Relaxed surfaces of InNbCrO7 (P-3)

Miller indices refer to the conventional cell with roughly a = 5.2 Å, c = 11.2 Å. A slab's termination, or an adsorbate's site, needn't be the most stable one. Unless it was free, the lattice is the bulk crystal's, which may come from another functional.

A (0001) slab (2 Cr, 2 In, 2 Nb and 14 O atoms), relaxed in r2SCAN+rVV10:
20
Lattice="5.2505 0 0 -2.6253 4.5471 0 0 0 26.004" pbc="T T F"
O 2.625 1.516 7.412
Cr 2.625 1.516 8.967
O 3.685 0.349 9.533
O 1.085 1.181 9.533
O 3.106 3.017 9.533
Nb 0 0 10.822
O -0.786 1.441 11.833
O 1.77 3.145 11.833
O -0.984 4.507 11.833
In 2.625 1.516 12.948
In 0 3.031 13.056
O 3.609 0.04 14.171
O 0.855 1.402 14.171
O 3.412 3.106 14.171
Nb 0 0 15.182
O -0.481 1.53 16.471
O 1.54 3.366 16.471
O -1.06 4.198 16.471
Cr 0 3.031 17.037
O 0 3.031 18.592

A (0001) slab (4 Cr, 4 In, 4 Nb and 28 O atoms), relaxed in r2SCAN+rVV10 with the first 22 atoms held:
40
Lattice="5.2505 0 0 -2.6253 4.5471 0 0 0 37.1144" pbc="T T F"
In 2.625 1.516 12.943
In 0 3.031 13.061
O 3.608 0.043 14.171
O 0.858 1.401 14.171
O 3.41 3.103 14.171
Nb 0 0 15.18
O -0.45 1.529 16.476
O 1.526 3.393 16.476
O -1.077 4.172 16.476
Cr 0 3.031 17.05
O 2.625 1.516 18.5
O 0 3.031 18.614
Cr 2.625 1.516 20.064
O 3.702 0.375 20.638
O 1.099 1.154 20.638
O 3.075 3.019 20.638
Nb 0 0 21.934
O -0.784 1.444 22.944
O 1.767 3.146 22.944
O -0.983 4.504 22.944
In 2.625 1.516 24.053
In 0 3.031 24.172
O 2.625 1.516 7.411
Cr 2.625 1.516 8.966
O 3.685 0.349 9.533
O 1.085 1.181 9.533
O 3.105 3.017 9.533
Nb 0 0 10.823
O -0.784 1.443 11.833
O 1.768 3.147 11.833
O -0.984 4.505 11.833
O 3.609 0.042 25.281
O 0.857 1.4 25.281
O 3.409 3.104 25.281
Nb 0 0 26.292
O -0.48 1.53 27.581
O 1.54 3.366 27.581
O -1.06 4.198 27.581
Cr 0 3.031 28.148
O 0 3.031 29.704
